Relaxed structures from a DFT study of one H2 molecule in amorphous HfO2

They can include metastable forms, forms that only their symmetry keeps from distorting, and reference structures, such as a clean host or a free molecule. Many lattices were held, and may come from another functional. Learned potentials proposed many of the starting structures, and made any amorphous part.

A cell of the film with one added H2 (2 H, 36 Hf and 72 O atoms), relaxed in r2SCAN+rVV10:
110
Lattice="10.5653 0.1429 -0.1577 0.1421 10.8623 -0.1032 -0.16 -0.1012 11.0849" pbc="T T T"
O 1.913 2.611 -0.046
Hf 7.619 8.933 0.025
O 4.536 1.253 0.107
O 4.3 3.835 0.217
Hf 10.602 6.387 0.271
Hf 1.513 9.346 0.319
O 8.497 10.769 0.351
O 6.932 2.357 0.454
O 0.346 0.268 0.678
Hf 5.483 5.898 0.785
O 10.448 4.311 0.967
O 6.146 7.806 1.015
Hf 8.442 3.644 1.204
Hf 2.409 4.157 1.29
H 2.866 7.591 1.323
Hf 4.296 10.553 1.334
O 0.298 8.21 1.397
Hf 5.259 2.621 1.638
O 3.704 5.825 1.594
O 6.242 10.267 1.669
H 2.498 8.019 1.821
O 9.22 1.963 2.026
O 6.491 4.419 1.951
O 9.614 6.311 2.046
O 2.275 10.285 2.02
O 8.247 8.944 2.136
Hf 7.883 0.342 2.361
O 3.825 1.415 2.482
Hf 0.514 0.968 2.55
O 1.673 5.556 2.611
O 1.387 2.881 2.815
O 6.566 1.847 3.045
O 3.997 3.781 2.992
O 5.513 6.495 3.01
Hf 9.874 8.013 3.054
Hf 6.321 8.503 3.113
O 4.37 9.196 3.054
O 8.644 4.238 3.172
O 9.836 10.744 3.3
Hf 0.076 4.591 3.459
Hf 3.599 5.731 3.697
O 7.846 7.129 3.827
Hf 6.958 5.214 3.909
O 1.236 8.651 4.079
O 1.681 0.763 4.194
Hf 2.826 9.88 4.202
O 7.271 10.459 4.155
Hf 2.991 2.377 4.262
O 0.105 6.248 4.598
O 4.214 0.554 4.809
O 2.412 4.368 4.914
Hf 6.269 1.469 5.02
O 10.475 3.654 5.081
O 9.585 8.497 5.103
O 6.816 3.52 5.245
O 5.123 5.427 5.184
O 3.104 7.253 5.182
O 5.99 8.078 5.237
Hf 9.149 10.538 5.293
O 8.255 5.442 5.605
O 8.208 1.568 5.731
O 4.626 2.68 5.801
Hf 1.097 7.46 5.806
Hf 7.874 7.475 5.917
Hf 8.771 3.547 6.163
O 2.782 10.124 6.308
O 2.276 2.115 6.372
O -0.075 0.295 6.531
Hf 4.662 7.236 6.591
Hf 1.392 3.916 6.677
O 8.005 9.478 6.67
Hf 3.858 0.894 6.823
O 5.857 0.646 6.945
Hf 5.51 4.239 6.869
O 1.327 5.942 7.252
O 6.41 6.307 7.296
O 0.656 8.691 7.36
O 3.969 5.321 7.53
O 10.2 3.724 7.602
O 8.936 7.044 7.668
O 5.323 8.914 7.697
Hf 1.311 10.687 7.795
O 7.414 4 7.938
Hf 6.866 10.206 8.13
O 3.277 7.687 8.188
O 5.048 2.859 8.641
O 2.979 0.69 8.67
O 2.145 3.747 8.691
Hf 10.092 8.232 8.773
O 7.631 1.094 8.895
O 0.255 1.378 9.049
Hf 2.562 5.913 9.002
Hf 7.765 5.976 9.014
O 8.608 9.584 9.207
Hf 6.889 2.792 9.578
Hf 4.677 8.309 9.578
O 0.521 9.84 9.565
O 9.649 5.25 9.696
O 6.569 7.428 9.675
Hf 0.212 3.365 9.793
Hf 3.384 2.304 9.869
Hf 9.375 0.559 10.028
O 6.018 9.853 10.007
O 1.072 7.395 10.088
O 4.169 6.397 10.224
O 8.992 2.658 10.373
O 8.919 7.417 10.474
O 7.011 4.748 10.567
O 1.563 5.083 10.744
O 3.358 9.317 10.863

A cell of the film with one added H2 (2 H, 36 Hf and 72 O atoms), relaxed in r2SCAN+rVV10:
110
Lattice="10.5653 0.1429 -0.1577 0.1421 10.8623 -0.1032 -0.16 -0.1012 11.0849" pbc="T T T"
O 1.874 2.619 -0.034
Hf 7.632 8.932 0.031
O 4.494 1.232 0.101
O 4.278 3.827 0.222
Hf 1.535 9.367 0.295
O 8.506 10.767 0.344
O 6.914 2.304 0.444
Hf 0.122 6.284 0.47
O 0.341 0.269 0.673
Hf 5.451 5.922 0.803
H 7.697 6.251 0.834
O 10.389 4.348 0.94
O 5.943 7.928 0.915
Hf 8.416 3.617 1.179
Hf 2.422 4.154 1.293
Hf 4.311 10.518 1.333
H 8.073 6.36 1.483
O 0.586 8.146 1.502
Hf 5.25 2.602 1.633
O 3.661 5.92 1.576
O 6.261 10.29 1.682
O 6.442 4.374 1.944
O 9.22 1.965 2.039
O 2.295 10.289 2.01
O 9.771 6.377 2.132
O 8.26 8.892 2.103
Hf 7.889 0.342 2.353
Hf 0.519 0.968 2.538
O 3.843 1.397 2.501
O 1.681 5.533 2.607
O 1.37 2.883 2.797
O 6.576 1.844 3.042
O 3.96 3.8 2.957
O 5.54 6.505 2.966
O 8.641 4.298 3.115
Hf 9.962 8.089 3.087
Hf 6.32 8.508 3.106
O 4.375 9.192 3.066
O 9.845 10.69 3.272
Hf 0.079 4.615 3.473
Hf 3.583 5.759 3.674
O 7.843 7.121 3.82
Hf 6.952 5.206 3.895
O 1.244 8.699 4.149
O 7.278 10.442 4.137
O 1.676 0.775 4.189
Hf 2.843 9.902 4.208
Hf 2.979 2.39 4.253
O 0.149 6.262 4.64
O 4.208 0.55 4.823
O 2.389 4.379 4.901
Hf 6.259 1.452 5.005
O 10.454 3.65 5.08
O 5.115 5.42 5.145
O 9.585 8.494 5.117
O 6.814 3.508 5.221
O 3.113 7.257 5.185
O 5.986 8.072 5.226
Hf 9.151 10.535 5.293
O 8.248 5.43 5.603
O 8.196 1.554 5.718
O 4.616 2.683 5.761
Hf 1.125 7.473 5.846
Hf 7.875 7.476 5.899
Hf 8.755 3.531 6.161
O 2.789 10.139 6.323
O 2.268 2.139 6.364
O -0.077 0.308 6.52
Hf 4.661 7.225 6.597
O 7.992 9.485 6.639
Hf 1.373 3.932 6.676
Hf 3.847 0.925 6.835
Hf 5.479 4.228 6.834
O 5.839 0.631 6.937
O 1.317 5.95 7.278
O 6.389 6.259 7.279
O 0.649 8.701 7.379
O 3.935 5.302 7.487
O 10.168 3.759 7.611
O 8.901 7.058 7.678
O 5.387 8.83 7.731
Hf 1.297 10.688 7.794
O 7.375 3.947 7.908
Hf 6.867 10.194 8.118
O 3.309 7.679 8.213
O 4.991 2.816 8.606
O 2.954 0.685 8.674
O 2.118 3.742 8.691
Hf 10.084 8.208 8.802
O 7.635 1.087 8.871
Hf 7.744 5.879 8.939
O 0.247 1.394 9.047
Hf 2.561 5.913 9.007
O 8.597 9.587 9.176
Hf 6.824 2.749 9.566
Hf 4.734 8.247 9.63
O 0.501 9.841 9.561
O 9.63 5.331 9.708
O 6.668 7.355 9.713
Hf 0.179 3.396 9.809
Hf 3.336 2.298 9.871
Hf 9.367 0.559 10.007
O 6.026 9.837 9.996
O 1.128 7.399 10.072
O 4.219 6.314 10.178
O 8.971 2.659 10.362
O 6.978 4.659 10.491
O 9.089 7.595 10.61
O 1.565 5.073 10.738
O 3.36 9.243 10.894

A cell of the film with one added H2 (2 H, 36 Hf and 72 O atoms), relaxed in r2SCAN+rVV10:
110
Lattice="10.5653 0.1429 -0.1577 0.1421 10.8623 -0.1032 -0.16 -0.1012 11.0849" pbc="T T T"
O 3.539 9.238 -0.073
O 1.897 2.603 -0.019
Hf 7.622 8.904 0.049
O 4.498 1.226 0.126
O 4.289 3.85 0.269
Hf 10.632 6.372 0.312
Hf 1.517 9.322 0.336
O 8.474 10.752 0.373
O 6.906 2.329 0.479
O 0.329 0.232 0.706
Hf 5.421 5.872 0.851
O 10.421 4.297 0.972
O 6.156 7.763 1.028
Hf 8.417 3.638 1.215
Hf 2.391 4.15 1.32
Hf 4.295 10.51 1.371
O 0.489 8.11 1.488
O 3.62 5.929 1.608
Hf 5.24 2.597 1.664
O 6.242 10.227 1.693
O 9.203 1.948 2.041
O 6.462 4.393 1.98
O 2.273 10.251 2.041
O 9.602 6.306 2.063
O 8.274 8.919 2.148
Hf 7.874 0.326 2.383
O 3.814 1.398 2.506
Hf 0.496 0.95 2.566
O 1.625 5.535 2.616
O 1.36 2.866 2.827
O 3.953 3.796 2.976
O 5.489 6.471 3.028
O 6.547 1.822 3.067
Hf 9.894 7.993 3.082
Hf 6.321 8.472 3.124
O 4.367 9.162 3.084
O 8.622 4.227 3.184
O 9.822 10.728 3.319
Hf 0.051 4.573 3.483
Hf 3.554 5.748 3.7
O 7.831 7.101 3.842
Hf 6.936 5.192 3.934
O 1.21 8.66 4.144
O 1.671 0.749 4.199
Hf 2.815 9.864 4.221
O 7.256 10.431 4.168
Hf 2.964 2.375 4.263
O 0.094 6.238 4.618
O 4.201 0.535 4.816
O 2.369 4.373 4.902
Hf 6.248 1.438 5.039
O 10.451 3.638 5.099
O 9.56 8.471 5.127
O 5.102 5.403 5.192
O 3.082 7.24 5.198
O 6.803 3.493 5.264
O 5.988 8.047 5.255
Hf 9.127 10.514 5.311
O 8.235 5.419 5.633
O 8.181 1.538 5.76
O 4.609 2.663 5.795
Hf 1.079 7.449 5.843
Hf 7.867 7.455 5.933
Hf 8.755 3.518 6.187
O 2.249 2.127 6.339
O 2.762 10.142 6.329
O 10.469 0.431 6.367
Hf 4.66 7.168 6.583
Hf 1.376 3.916 6.683
O 7.979 9.462 6.686
Hf 3.825 0.908 6.821
Hf 5.497 4.204 6.889
O 5.817 0.62 6.974
O 1.291 5.931 7.286
O 6.371 6.238 7.336
O 0.643 8.69 7.386
O 3.9 5.211 7.49
O 10.187 3.707 7.619
O 8.906 7.034 7.696
O 5.316 8.847 7.728
Hf 1.267 10.718 7.821
O 7.419 3.966 7.962
O 3.332 7.536 8.176
Hf 6.834 10.173 8.151
H 2.713 9.146 8.529
O 2.917 0.832 8.649
O 5.048 2.869 8.674
O 2.113 3.72 8.71
Hf 10.081 8.208 8.803
O 7.603 1.061 8.919
Hf 2.554 5.84 9.016
Hf 7.77 5.916 9.026
H 2.842 9.767 8.95
O 0.211 1.367 9.072
O 8.57 9.554 9.225
Hf 6.886 2.767 9.605
Hf 4.716 8.21 9.609
O 0.462 9.831 9.597
O 9.659 5.261 9.703
O 6.61 7.391 9.695
Hf 0.19 3.351 9.82
Hf 3.381 2.332 9.903
O 5.983 9.803 10.035
Hf 9.34 0.531 10.054
O 1.094 7.387 10.087
O 4.208 6.293 10.208
O 8.971 2.637 10.394
O 8.977 7.451 10.547
O 7.052 4.707 10.603
O 1.557 5.056 10.76

A cell of the film with one added H2 (2 H, 36 Hf and 72 O atoms), relaxed in r2SCAN+rVV10:
110
Lattice="10.7145 0.1973 -0.1359 0.1943 10.854 0.1814 -0.1322 0.1813 10.7208" pbc="T T T"
O 6.69 1.881 0.049
Hf 9.186 7.902 0.029
Hf 9.822 4.393 0.077
O 10.051 2.376 0.307
O 3.831 3.924 0.44
O 7.923 4.503 0.424
O 5.72 5.972 0.458
O 2.374 8.419 0.485
Hf 6.584 9.36 0.476
O 8.562 9.626 0.828
O 3.225 10.864 0.773
Hf 4.084 7.084 1.347
O 0.202 7.625 1.28
O 0.508 10.638 1.431
O 8.536 0.965 1.647
O 8.651 6.712 1.604
O 1.493 2.209 1.669
O 2.288 6.179 1.739
Hf 2.292 4.104 1.782
O 10.758 4.863 1.825
O 6.394 7.974 1.934
O 6.268 3.784 2.094
O 6.252 10.577 2.091
Hf 6.893 5.814 2.267
Hf 1.577 9.097 2.252
Hf 6.887 1.895 2.355
Hf 10.336 1.638 2.452
O 3.654 8.681 2.562
Hf 4.187 10.732 2.592
O 4.584 1.757 2.714
O 4.705 5.871 2.812
Hf 10.236 6.566 2.914
O 8.702 2.679 3.241
O 2.425 10.695 3.552
O 2.927 3.813 3.666
O 0.676 8.048 3.728
Hf 6.815 9.042 3.733
O 8.293 5.307 3.77
O 6.372 7.008 4.076
O 10.694 10.932 4.081
O 8.916 7.762 4.204
O 8.301 10.321 4.201
O 0.435 2.389 4.313
O 6.461 1.801 4.409
O 5.233 10.072 4.424
O 0.218 5.096 4.469
Hf 4.483 2.48 4.589
Hf 9.465 3.879 4.713
Hf 4.517 6.239 4.77
Hf 10.158 9.154 4.996
Hf 1.435 0.484 5.142
O 4.971 4.263 5.181
Hf 1.765 4.034 5.392
Hf 7.721 0.704 5.515
O 2.686 2.114 5.487
O 2.603 5.861 5.558
Hf 7.696 6.661 5.612
O 3.839 7.979 5.567
O 6.98 8.714 5.827
O 8.868 2.27 5.971
O 8.722 5.058 6.302
O 1.162 9.477 6.303
O 5.94 6.07 6.362
O 0.162 7.221 6.457
Hf 4.862 9.447 6.457
O 3.389 10.834 6.473
O 0.186 3.79 6.683
O 9.289 10.201 6.713
O 4.986 2.182 6.775
H 6.926 3.368 6.794
H 7.26 4.044 6.902
Hf 2.184 7.368 6.942
O 0.67 1.128 6.985
O 6.635 10.904 7.095
O 2.945 3.722 7.257
Hf 5.092 4.357 7.271
O 8.524 7.324 7.427
Hf 2.926 1.591 7.627
Hf 10.089 5.943 7.618
Hf 9.87 2.538 7.721
O 3.942 5.881 7.929
O 3.529 8.603 7.948
Hf 7.747 9.132 7.944
O 5.867 8.468 7.979
Hf 0.29 10.023 8.185
O 1.41 5.895 8.318
Hf 5.955 1.427 8.542
O 7.971 1.984 8.504
O 4.25 0.35 8.767
O 9.731 4.214 8.785
O 6.219 5.164 8.899
O 1.292 8.409 8.909
O 4.785 3.154 9.036
O 1.932 10.968 9.085
O 10.206 0.999 9.162
Hf 2.751 4.491 9.238
Hf 5.282 6.955 9.181
O 9.47 9.395 9.152
O 1.924 2.578 9.259
O 7.1 10.648 9.576
O 9.996 6.565 9.711
Hf 3.161 9.555 9.656
O 7.237 7.97 9.901
O 3.309 6.566 10.114
Hf 8.503 0.901 10.388
Hf 1.287 6.888 10.446
O 4.771 8.642 10.533
O 1.23 4.768 10.581
Hf 1.198 1.284 10.68
Hf 5.833 4.072 10.679

A cell of the film with one added H2 (2 H, 36 Hf and 72 O atoms), relaxed in r2SCAN+rVV10:
110
Lattice="10.7145 0.1973 -0.1359 0.1943 10.854 0.1814 -0.1322 0.1813 10.7208" pbc="T T T"
Hf 9.127 7.672 0.034
Hf 1.697 1.203 0.141
Hf 9.976 4.212 0.067
O 6.285 1.895 0.168
O 10.374 2.193 0.245
O 8.09 3.999 0.261
O 5.789 6.015 0.447
O 2.366 8.418 0.38
O 3.926 3.948 0.487
Hf 6.602 9.413 0.494
O 3.388 10.835 0.855
O 8.588 9.352 1.062
Hf 4.138 7.131 1.246
O 0.185 7.532 1.233
O 0.527 10.548 1.292
O 8.548 0.981 1.536
O 8.569 6.465 1.534
O 2.333 6.213 1.613
Hf 2.46 4.171 1.802
O 1.647 2.261 1.878
O 0.097 4.672 1.945
O 6.36 7.991 1.954
O 6.325 3.887 2.11
Hf 6.871 1.936 2.2
Hf 1.604 9.004 2.201
O 6.26 10.572 2.163
Hf 6.753 5.878 2.433
Hf 10.354 1.718 2.469
O 3.647 8.681 2.508
Hf 4.205 10.75 2.732
O 4.509 1.809 2.796
O 4.657 5.929 2.798
Hf 10.15 6.526 2.889
O 8.757 2.801 3.067
H 2.558 6.558 3.502
O 2.357 10.6 3.537
O 0.541 8.07 3.663
Hf 6.823 9.03 3.732
O 3.092 4.122 3.84
O 8.24 5.407 3.853
H 2.564 7.102 4.015
O 10.65 10.997 4.024
O 8.759 7.833 4.125
O 6.235 7.026 4.184
O 8.276 10.358 4.193
O 6.474 1.836 4.315
O 0.419 2.431 4.332
O 0.145 5.107 4.447
O 5.235 10.074 4.49
Hf 4.572 2.647 4.647
Hf 9.346 3.916 4.686
Hf 4.349 6.106 4.827
Hf 10.037 9.222 4.911
Hf 1.399 0.492 5.121
O 5.393 4.362 5.238
O 2.724 2.073 5.339
Hf 1.667 3.962 5.447
Hf 7.549 0.683 5.517
O 3.727 7.949 5.543
O 8.843 2.155 5.739
Hf 7.628 6.71 5.682
O 2.545 5.766 5.832
O 6.971 8.798 5.873
O 10.727 7.364 6.234
O 1.061 9.472 6.234
O 10.637 4.065 6.449
O 8.35 4.917 6.424
Hf 4.815 9.359 6.454
O 3.31 10.735 6.545
O 5.887 6.336 6.572
O 9.232 10.16 6.707
O 4.89 2.248 6.763
Hf 2.003 7.449 6.884
O 0.7 1.157 6.987
O 2.496 3.583 7.286
Hf 5.903 4.319 7.343
O 6.661 10.97 7.277
Hf 2.938 1.613 7.545
O 8.504 7.351 7.486
Hf 9.481 2.656 7.593
Hf 10.046 5.915 7.611
O 7.38 2.726 7.938
O 4.237 5.465 8.005
O 3.58 8.359 7.982
Hf 7.766 9.203 8.016
O 5.868 8.66 8.055
Hf 0.234 10.122 8.124
O 1.406 5.93 8.29
O 9.612 1.038 8.735
Hf 5.939 1.467 8.737
O 4.192 0.363 8.773
O 9.842 4.174 8.776
O 1.263 8.44 8.751
O 4.943 3.303 8.987
O 6.581 5.342 8.968
Hf 5.285 6.956 9.03
Hf 2.902 4.441 9.152
O 2.379 2.435 9.427
O 9.554 9.421 9.354
O 1.668 10.927 9.367
Hf 3.144 9.566 9.558
O 10.02 6.465 9.686
O 7.337 10.828 9.775
O 7.223 8.081 9.881
O 3.363 6.568 10.017
Hf 1.323 6.842 10.35
O 4.776 8.719 10.502
O 1.353 4.711 10.566
Hf 5.948 4.16 10.658
Hf 9.282 11.18 10.781

A cell of the film with one added H2 (2 H, 36 Hf and 72 O atoms), relaxed in r2SCAN+rVV10:
110
Lattice="10.7145 0.1973 -0.1359 0.1943 10.854 0.1814 -0.1322 0.1813 10.7208" pbc="T T T"
Hf 8.782 0.566 -0.052
Hf 9.186 7.826 0.035
Hf 1.492 1.157 0.084
H 5.266 1.24 0.141
O 7.159 1.989 0.135
Hf 9.934 4.332 0.116
O 10.145 2.308 0.38
O 4.014 3.917 0.416
O 5.762 5.988 0.407
O 2.381 8.383 0.404
Hf 6.555 9.35 0.455
O 8.074 4.635 0.561
O 8.538 9.53 0.924
O 3.175 10.807 0.896
O 0.225 7.607 1.244
Hf 4.123 7.136 1.291
O 0.445 10.637 1.31
O 2.354 6.163 1.646
O 8.576 6.858 1.701
O 1.619 2.295 1.762
Hf 2.564 4.14 1.774
O 10.772 5.007 1.795
O 8.633 0.831 1.912
O 6.26 7.998 1.939
O 6.302 3.802 2.086
O 6.256 10.598 2.088
Hf 1.571 9.101 2.165
Hf 6.855 5.85 2.294
Hf 6.986 1.93 2.377
Hf 10.393 1.723 2.513
O 3.6 8.682 2.538
Hf 4.195 10.724 2.708
O 4.549 1.771 2.805
O 4.681 5.879 2.786
Hf 10.206 6.623 2.918
O 8.779 2.887 3.051
O 2.346 10.687 3.532
O 0.596 8.136 3.697
Hf 6.823 9.016 3.749
O 3.092 4.018 3.808
O 8.26 5.412 3.816
O 6.293 6.989 4.112
O 10.643 11.006 4.094
O 8.798 7.856 4.196
O 0.46 2.477 4.322
O 8.217 10.374 4.318
O 6.503 1.884 4.4
O 5.22 10.039 4.444
O 0.157 5.125 4.466
Hf 4.525 2.595 4.655
Hf 9.373 3.955 4.685
Hf 4.443 6.096 4.816
Hf 10.03 9.257 4.958
Hf 1.406 0.468 5.138
O 5.362 4.286 5.247
O 2.691 2.069 5.39
Hf 1.679 3.969 5.431
O 3.755 7.923 5.47
Hf 7.602 0.774 5.619
Hf 7.643 6.654 5.625
O 9.014 2.152 5.679
O 2.565 5.79 5.701
O 6.924 8.676 5.859
O 10.707 7.353 6.264
O 1.031 9.47 6.304
O 8.297 4.835 6.398
Hf 4.805 9.338 6.443
O 10.665 4.117 6.5
O 5.891 6.245 6.507
O 3.284 10.715 6.481
O 4.852 2.204 6.782
Hf 1.986 7.429 6.816
O 9.194 10.215 6.752
O 0.662 1.196 7
O 6.516 10.828 7.129
O 2.493 3.567 7.301
Hf 5.976 4.254 7.312
O 8.477 7.272 7.461
Hf 2.812 1.549 7.579
Hf 9.602 2.612 7.564
O 7.447 2.438 7.672
Hf 10.043 5.897 7.651
O 3.517 8.339 7.903
O 4.315 5.355 8.049
O 5.825 8.545 8.05
Hf 7.724 9.101 7.963
Hf 0.177 10.081 8.208
O 1.416 5.912 8.272
Hf 5.873 1.344 8.502
O 4.14 0.249 8.666
O 9.669 4.152 8.812
O 1.241 8.418 8.812
O 9.764 1.101 8.919
O 5.156 3.179 9.041
O 6.662 5.262 8.955
Hf 2.889 4.421 9.148
Hf 5.315 6.87 9.079
O 9.46 9.361 9.208
O 1.747 10.935 9.235
O 2.391 2.415 9.465
Hf 3.099 9.472 9.513
O 7.205 10.776 9.647
O 10.029 6.497 9.719
O 7.229 8.009 9.9
O 3.352 6.553 10.002
Hf 1.335 6.816 10.389
O 4.739 8.673 10.465
H 4.445 1.222 10.631
O 1.349 4.685 10.572
Hf 6.066 4.129 10.669

A cell of the film with one added H2 (2 H, 36 Hf and 72 O atoms), relaxed in r2SCAN+rVV10:
110
Lattice="10.7145 0.1973 -0.1359 0.1943 10.854 0.1814 -0.1322 0.1813 10.7208" pbc="T T T"
Hf 9.119 7.682 0.034
Hf 1.698 1.206 0.14
Hf 9.958 4.242 0.067
O 6.231 1.908 0.226
O 10.403 2.234 0.275
O 8.063 4.074 0.301
O 2.365 8.425 0.401
O 3.906 3.972 0.487
O 5.767 6.018 0.478
Hf 6.589 9.414 0.492
O 3.4 10.838 0.848
O 8.574 9.365 1.046
O 0.175 7.552 1.238
Hf 4.113 7.132 1.295
O 0.525 10.562 1.274
O 8.54 0.975 1.563
O 8.583 6.487 1.55
O 2.309 6.243 1.682
Hf 2.429 4.19 1.811
O 1.68 2.254 1.873
O 0.111 4.667 1.94
O 6.352 7.995 1.96
O 6.301 3.892 2.145
Hf 1.6 9.005 2.226
O 6.268 10.562 2.169
Hf 6.855 1.938 2.251
Hf 6.763 5.885 2.432
Hf 10.353 1.722 2.454
O 3.631 8.679 2.544
Hf 4.213 10.743 2.726
O 4.559 1.784 2.806
O 4.639 5.957 2.861
Hf 10.187 6.539 2.883
O 8.757 2.814 3.061
O 2.367 10.619 3.53
O 0.603 8.037 3.699
Hf 6.837 9.041 3.734
O 3.087 4.037 3.801
O 8.243 5.409 3.856
O 10.665 10.975 3.999
O 8.793 7.845 4.094
O 6.281 7.038 4.177
O 8.278 10.377 4.216
O 0.427 2.43 4.313
O 6.485 1.852 4.357
O 0.145 5.098 4.438
O 5.248 10.075 4.495
Hf 4.554 2.625 4.654
Hf 9.354 3.917 4.676
Hf 4.429 6.134 4.883
Hf 10.045 9.225 4.913
Hf 1.401 0.491 5.108
O 2.71 2.068 5.35
O 5.366 4.326 5.263
Hf 1.684 3.974 5.404
Hf 7.558 0.695 5.546
O 3.76 7.963 5.532
O 8.896 2.137 5.712
O 2.524 5.83 5.665
Hf 7.678 6.712 5.666
O 7.006 8.777 5.875
O 10.712 7.369 6.234
O 1.067 9.468 6.236
O 10.675 4.061 6.447
O 8.393 4.918 6.415
O 5.935 6.293 6.526
Hf 4.819 9.391 6.466
O 3.297 10.742 6.53
O 9.234 10.159 6.717
O 4.866 2.212 6.783
Hf 2.005 7.459 6.836
O 0.693 1.171 6.974
O 2.529 3.614 7.249
O 6.605 10.924 7.248
Hf 5.917 4.305 7.348
Hf 2.901 1.616 7.545
Hf 9.568 2.63 7.545
O 8.511 7.33 7.505
Hf 10.054 5.902 7.615
O 7.37 2.673 7.818
O 4.233 5.5 7.978
O 3.551 8.388 7.964
O 5.859 8.601 8.037
Hf 7.754 9.174 8.009
Hf 0.238 10.098 8.134
O 1.418 5.932 8.253
O 9.688 1.022 8.723
Hf 5.91 1.449 8.678
O 4.179 0.354 8.759
O 9.797 4.15 8.774
O 1.254 8.425 8.772
O 4.949 3.304 8.988
O 6.555 5.333 8.987
Hf 2.891 4.465 9.13
Hf 5.277 6.95 9.075
O 9.536 9.42 9.347
O 1.7 10.939 9.329
O 2.342 2.466 9.409
Hf 3.138 9.556 9.566
O 10.02 6.463 9.691
O 7.293 10.799 9.735
H 8.333 2.14 9.813
O 7.209 8.063 9.889
O 3.35 6.572 10.033
H 7.821 2.113 10.371
Hf 1.319 6.858 10.361
O 4.766 8.706 10.512
O 1.347 4.742 10.552
Hf 5.901 4.159 10.696
Hf 9.259 11.201 10.769

A cell of the film (36 Hf and 72 O atoms), relaxed in r2SCAN+rVV10:
108
Lattice="10.7145 0.1973 -0.1359 0.1943 10.854 0.1814 -0.1322 0.1813 10.7208" pbc="T T T"
Hf 9.192 7.901 0.03
O 6.709 1.884 0.069
Hf 9.837 4.398 0.091
O 10.055 2.377 0.323
O 3.845 3.931 0.433
O 7.936 4.502 0.435
O 5.73 5.972 0.439
O 2.37 8.428 0.469
Hf 6.588 9.36 0.472
O 8.568 9.633 0.817
O 3.228 10.871 0.776
Hf 4.089 7.093 1.332
O 0.206 7.622 1.277
O 0.515 10.643 1.437
O 8.651 6.713 1.607
O 8.547 0.954 1.666
O 1.507 2.221 1.674
O 2.296 6.188 1.731
Hf 2.315 4.115 1.781
O 6.393 7.973 1.932
O 0.06 4.676 1.97
O 6.266 3.788 2.092
O 6.251 10.577 2.089
Hf 1.578 9.092 2.247
Hf 6.894 1.898 2.345
Hf 6.89 5.813 2.269
Hf 10.344 1.65 2.462
O 3.652 8.684 2.55
Hf 4.187 10.738 2.594
O 4.574 1.765 2.714
O 4.703 5.874 2.795
Hf 10.228 6.566 2.925
O 8.711 2.698 3.229
O 2.422 10.686 3.553
O 2.952 3.854 3.685
O 0.659 8.055 3.728
Hf 6.816 9.027 3.74
O 8.29 5.315 3.778
O 6.358 6.991 4.08
O 10.688 10.944 4.09
O 8.894 7.762 4.211
O 8.296 10.315 4.215
O 0.444 2.397 4.328
O 6.463 1.791 4.382
O 5.233 10.061 4.423
O 0.204 5.095 4.484
Hf 4.506 2.511 4.582
Hf 9.441 3.885 4.73
Hf 4.49 6.228 4.757
Hf 10.132 9.164 4.991
Hf 1.439 0.481 5.141
O 5.068 4.282 5.169
Hf 1.755 4.014 5.4
Hf 7.695 0.707 5.521
O 2.715 2.1 5.472
O 3.806 7.976 5.543
O 2.597 5.842 5.585
Hf 7.675 6.631 5.623
O 6.967 8.699 5.832
O 8.845 2.265 5.965
O 8.649 5.004 6.336
O 1.149 9.471 6.303
O 5.897 6.125 6.393
Hf 4.853 9.422 6.45
O 0.125 7.217 6.451
O 3.385 10.818 6.489
O 0.164 3.802 6.688
O 9.277 10.209 6.716
O 5.069 2.225 6.758
Hf 2.137 7.383 6.919
O 0.676 1.141 6.986
O 6.619 10.89 7.098
O 2.962 3.695 7.246
Hf 5.157 4.363 7.275
O 8.506 7.305 7.428
Hf 2.912 1.582 7.63
Hf 10.067 5.922 7.619
Hf 9.839 2.548 7.716
O 3.527 8.557 7.942
Hf 7.746 9.124 7.942
O 3.967 5.809 7.97
O 5.86 8.488 7.997
Hf 0.277 10.027 8.186
O 1.406 5.893 8.303
Hf 5.957 1.429 8.526
O 7.938 2.039 8.491
O 4.237 0.358 8.759
O 9.753 4.206 8.805
O 6.281 5.155 8.878
O 1.287 8.409 8.891
O 4.807 3.157 9.037
O 9.474 9.373 9.141
O 1.917 10.962 9.096
O 10.177 1.009 9.153
Hf 2.761 4.484 9.228
Hf 5.295 6.945 9.169
O 1.941 2.57 9.264
Hf 3.163 9.546 9.636
O 7.11 10.661 9.575
O 9.997 6.56 9.71
O 7.241 7.971 9.902
O 3.313 6.579 10.103
Hf 8.491 0.921 10.405
Hf 1.292 6.888 10.434
O 4.775 8.647 10.522
O 1.244 4.772 10.583
Hf 1.201 1.286 10.688
Hf 5.853 4.075 10.672
